Relaxed structures: P42/nmc HfO2(101) on Pnnm FeSe2(010)

3 cells of HfO2(101) on 4 of FeSe2(010), with [010] along [001]; the film is strained by +1.5% and +0.2% in the plane and −0.5% along its normal. The learned potential PET-MAD placed the film on the substrate, for up to three pairs of terminations. DFT then relaxed up to 6 Å on each side of the interface, with the rest of the substrate held and the rest of the film rigid, and the same atoms of each slab alone.

The interface (32 Fe, 42 Hf, 84 O and 64 Se atoms), relaxed in r2SCAN+rVV10:
222
Lattice="3.5716 0 0 0 19.0815 0 0 0 56" pbc="T T F"
Se 3.571 3.744 6.577
Se 3.571 8.515 6.577
Se 3.571 13.285 6.577
Se 3.571 18.055 6.577
Fe 1.784 2.478 7.477
Fe 1.784 7.248 7.477
Fe 1.784 12.019 7.477
Fe 1.784 16.789 7.477
Se 3.57 1.02 8.054
Se 3.57 5.79 8.054
Se 3.57 10.561 8.054
Se 3.57 15.331 8.054
Se 1.784 3.416 9.486
Se 1.784 8.186 9.486
Se 1.784 12.956 9.486
Se 1.784 17.727 9.486
Fe 3.57 4.764 10.239
Fe 3.57 9.534 10.239
Fe 3.57 14.305 10.239
Fe 3.57 19.075 10.239
Se 1.784 1.367 10.987
Se 1.784 6.137 10.987
Se 1.784 10.908 10.987
Se 1.784 15.678 10.987
Se 0 3.752 12.355
Se 0 8.523 12.355
Se 0 13.293 12.355
Se 0 18.063 12.355
Fe 1.786 2.385 13.106
Fe 1.786 7.156 13.106
Fe 1.786 11.926 13.106
Fe 1.786 16.696 13.106
Se 0 1.018 13.856
Se 0 5.788 13.856
Se 0 10.559 13.856
Se 0 15.329 13.856
Se 1.786 3.403 15.228
Se 1.786 8.174 15.228
Se 1.786 12.944 15.228
Se 1.786 17.715 15.228
Fe 0 0 15.978
Fe 0 4.77 15.978
Fe 0 9.541 15.978
Fe 0 14.311 15.978
Se 1.786 1.367 16.728
Se 1.786 6.137 16.728
Se 1.786 10.908 16.728
Se 1.786 15.678 16.728
Se 0 3.752 18.1
Se 0 8.523 18.1
Se 0 13.293 18.1
Se 0 18.063 18.1
Fe 1.786 2.385 18.851
Fe 1.786 7.156 18.851
Fe 1.786 11.926 18.851
Fe 1.786 16.696 18.851
Se 0 1.018 19.601
Se 0 5.788 19.601
Se 0 10.559 19.601
Se 0 15.329 19.601
Se 1.786 3.403 20.973
Se 1.786 8.174 20.973
Se 1.786 12.944 20.973
Se 1.786 17.715 20.973
Fe 0 0 21.723
Fe 0 4.77 21.723
Fe 0 9.541 21.723
Fe 0 14.311 21.723
Se 1.786 1.367 22.473
Se 1.786 6.137 22.473
Se 1.786 10.908 22.473
Se 1.786 15.678 22.473
Se 3.559 3.742 23.809
Se 3.564 8.537 23.861
Se 0.019 13.303 23.853
Se 0.017 18.058 23.852
Fe 1.773 2.376 24.547
Fe 1.771 7.173 24.628
Fe 1.805 11.923 24.607
Fe 1.811 16.705 24.611
Se 0.002 1.022 25.32
Se 3.546 5.818 25.329
Se 0.012 10.583 25.347
Se 0.044 15.34 25.363
Se 1.716 3.403 26.624
Se 1.779 8.239 26.807
Se 1.856 12.962 26.764
Se 1.819 17.784 26.811
Fe 3.488 4.792 27.307
Fe 0.016 0.171 27.436
Fe 0.009 9.627 27.414
Fe 0.086 14.362 27.441
Se 1.938 15.693 28.15
Se 1.834 1.552 28.167
Se 1.67 5.907 28.235
Se 1.766 11.045 28.258
O 3.356 13.61 29.783
O 3.056 0.437 30.211
O 3.184 7.214 30.185
O 1.003 3.423 30.515
O 1.052 9.825 30.528
O 1.044 16.292 30.7
Hf 0.964 12.151 30.842
Hf 2.812 2.458 31.018
Hf 2.874 15.268 30.994
Hf 0.952 5.844 31.101
Hf 2.836 8.927 31.103
Hf 1.009 18.425 31.282
O 2.818 11.475 31.537
O 2.791 5.016 31.641
O 1.278 13.928 31.839
O 2.83 17.611 31.853
O 1.186 1.258 31.975
O 1.288 7.645 32.03
O 2.922 2.785 33.034
O 3.006 9.209 33.097
O 2.973 15.375 33.062
O 1.028 5.501 33.384
O 1.064 11.888 33.398
O 1.065 18.218 33.468
Hf 2.807 4.641 33.918
Hf 1.105 14.128 33.919
Hf 1.096 1.494 34.023
Hf 1.069 7.872 34.037
Hf 2.84 11.061 33.962
Hf 2.852 17.248 33.961
O 2.883 0.674 34.578
O 2.867 7.009 34.56
O 2.889 13.319 34.556
O 1.133 3.358 34.85
O 1.145 16.024 34.83
O 1.171 9.73 34.87
O 2.896 4.838 36.003
O 2.896 11.199 36.003
O 2.896 17.559 36.003
O 1.109 1.192 36.315
O 1.109 7.552 36.315
O 1.109 13.912 36.315
Hf 2.893 0.335 36.866
Hf 1.111 3.547 36.908
Hf 2.893 6.695 36.866
Hf 1.111 9.908 36.908
Hf 2.893 13.056 36.866
Hf 1.111 16.268 36.908
O 2.896 2.697 37.469
O 2.896 9.057 37.469
O 2.896 15.418 37.469
O 1.111 5.405 37.772
O 1.111 11.765 37.772
O 1.111 18.126 37.772
O 2.896 0.536 38.918
O 2.896 6.897 38.918
O 2.896 13.257 38.918
O 1.109 3.25 39.23
O 1.109 9.611 39.23
O 1.109 15.971 39.23
Hf 2.893 2.393 39.781
Hf 1.111 5.606 39.823
Hf 2.893 8.754 39.781
Hf 1.111 11.966 39.823
Hf 2.893 15.114 39.781
Hf 1.111 18.327 39.823
O 2.896 4.755 40.384
O 2.896 11.116 40.384
O 2.896 17.477 40.384
O 1.111 1.103 40.688
O 1.111 7.463 40.688
O 1.111 13.824 40.688
O 2.896 2.595 41.833
O 2.896 8.956 41.833
O 2.896 15.316 41.833
O 1.109 5.309 42.145
O 1.109 11.669 42.145
O 1.109 18.03 42.145
Hf 1.111 1.304 42.738
Hf 2.893 4.452 42.696
Hf 1.111 7.665 42.738
Hf 2.893 10.813 42.696
Hf 1.111 14.025 42.738
Hf 2.893 17.173 42.696
O 2.896 0.454 43.299
O 2.896 6.814 43.299
O 2.896 13.175 43.299
O 1.111 3.162 43.602
O 1.111 9.522 43.602
O 1.111 15.883 43.602
O 2.897 4.639 44.754
O 2.897 10.999 44.754
O 2.897 17.36 44.754
O 1.109 1.022 45.042
O 1.109 7.383 45.042
O 1.109 13.743 45.042
Hf 2.893 0.151 45.584
Hf 2.893 6.512 45.584
Hf 2.893 12.872 45.584
Hf 1.112 3.395 45.679
Hf 1.112 9.756 45.679
Hf 1.112 16.116 45.679
O 2.898 2.507 46.241
O 2.898 8.868 46.241
O 2.898 15.228 46.241
O 1.109 5.267 46.517
O 1.109 11.627 46.517
O 1.109 17.988 46.517
O 2.894 0.359 47.618
O 2.894 6.72 47.618
O 2.894 13.08 47.618
O 1.112 3.099 47.906
O 1.112 9.459 47.906
O 1.112 15.82 47.906
Hf 2.904 2.194 48.444
Hf 2.904 8.555 48.444
Hf 2.904 14.915 48.444
Hf 1.108 5.51 48.579
Hf 1.108 11.871 48.579
Hf 1.108 18.231 48.579
O 2.898 4.597 49.183
O 2.898 10.957 49.183
O 2.898 17.318 49.183
O 1.099 1.038 49.388
O 1.099 7.398 49.388
O 1.099 13.758 49.388

The strained slab of P42/nmc HfO2(101) alone (42 Hf and 84 O atoms), relaxed in r2SCAN+rVV10:
126
Lattice="3.5716 0 0 0 19.0815 0 0 0 33.6" pbc="T T F"
O 2.691 0.728 7.198
O 3.073 7.066 7.226
O 3.158 13.424 7.226
O 1.011 3.521 7.489
O 1.147 9.873 7.489
O 1.278 16.236 7.49
Hf 2.788 2.562 8.068
Hf 2.946 8.915 8.073
Hf 3.071 15.273 8.071
Hf 0.96 5.844 8.2
Hf 1.054 12.204 8.203
Hf 1.332 18.561 8.196
O 3.057 17.723 8.749
O 2.802 4.99 8.754
O 2.895 11.349 8.754
O 1.025 1.337 9.014
O 1.209 7.703 9.015
O 1.279 14.066 9.015
O 2.835 2.808 10.118
O 2.977 9.168 10.123
O 3.037 15.534 10.118
O 1.042 5.568 10.419
O 1.111 11.931 10.418
O 1.248 18.288 10.422
Hf 1.185 1.544 11.046
Hf 2.82 4.676 10.975
Hf 1.1 7.907 11.05
Hf 2.893 11.036 10.975
Hf 3.04 17.401 10.977
Hf 1.134 14.269 11.051
O 2.964 0.685 11.601
O 2.891 7.047 11.601
O 2.928 13.408 11.6
O 1.117 3.422 11.887
O 1.165 9.785 11.886
O 1.183 16.143 11.889
O 2.932 4.903 13.042
O 2.932 11.264 13.042
O 2.932 17.624 13.042
O 1.145 1.257 13.354
O 1.145 7.617 13.354
O 1.145 13.978 13.354
Hf 2.929 0.4 13.905
Hf 1.147 3.612 13.947
Hf 2.929 6.76 13.905
Hf 1.147 9.973 13.947
Hf 2.929 13.121 13.905
Hf 1.147 16.333 13.947
O 2.932 2.762 14.509
O 2.932 9.123 14.509
O 2.932 15.483 14.509
O 1.147 5.47 14.812
O 1.147 11.831 14.812
O 1.147 18.191 14.812
O 2.932 0.601 15.957
O 2.932 6.962 15.957
O 2.932 13.322 15.957
O 1.145 3.315 16.269
O 1.145 9.676 16.269
O 1.145 16.036 16.269
Hf 2.929 2.459 16.82
Hf 2.929 8.819 16.82
Hf 2.929 15.18 16.82
Hf 1.147 5.671 16.862
Hf 1.147 12.031 16.862
Hf 1.147 18.392 16.862
O 2.932 4.821 17.424
O 2.932 11.181 17.424
O 2.932 17.542 17.424
O 1.147 1.168 17.727
O 1.147 7.529 17.727
O 1.147 13.889 17.727
O 2.932 2.66 18.872
O 2.932 9.021 18.872
O 2.932 15.381 18.872
O 1.145 5.374 19.184
O 1.145 11.734 19.184
O 1.145 18.095 19.184
Hf 2.929 4.517 19.735
Hf 2.929 10.878 19.735
Hf 2.929 17.238 19.735
Hf 1.147 1.369 19.777
Hf 1.147 7.73 19.777
Hf 1.147 14.09 19.777
O 2.932 0.519 20.338
O 2.932 6.879 20.338
O 2.932 13.24 20.338
O 1.147 3.227 20.642
O 1.147 9.587 20.642
O 1.147 15.948 20.642
O 2.933 4.704 21.793
O 2.933 11.064 21.793
O 2.933 17.425 21.793
O 1.145 1.087 22.081
O 1.145 7.448 22.081
O 1.145 13.809 22.081
Hf 2.929 0.216 22.623
Hf 2.929 6.577 22.623
Hf 2.929 12.937 22.623
Hf 1.148 3.461 22.718
Hf 1.148 9.821 22.718
Hf 1.148 16.181 22.718
O 2.935 2.572 23.28
O 2.935 8.933 23.28
O 2.935 15.293 23.28
O 1.145 5.332 23.556
O 1.145 11.693 23.556
O 1.145 18.053 23.556
O 2.93 0.424 24.657
O 2.93 6.785 24.657
O 2.93 13.146 24.657
O 1.148 3.164 24.946
O 1.148 9.524 24.946
O 1.148 15.885 24.946
Hf 2.94 2.259 25.483
Hf 2.94 8.62 25.483
Hf 2.94 14.98 25.483
Hf 1.144 5.575 25.618
Hf 1.144 11.936 25.618
Hf 1.144 18.296 25.618
O 2.934 4.662 26.222
O 2.934 11.022 26.222
O 2.934 17.383 26.222
O 1.135 1.103 26.427
O 1.135 7.463 26.427
O 1.135 13.824 26.427
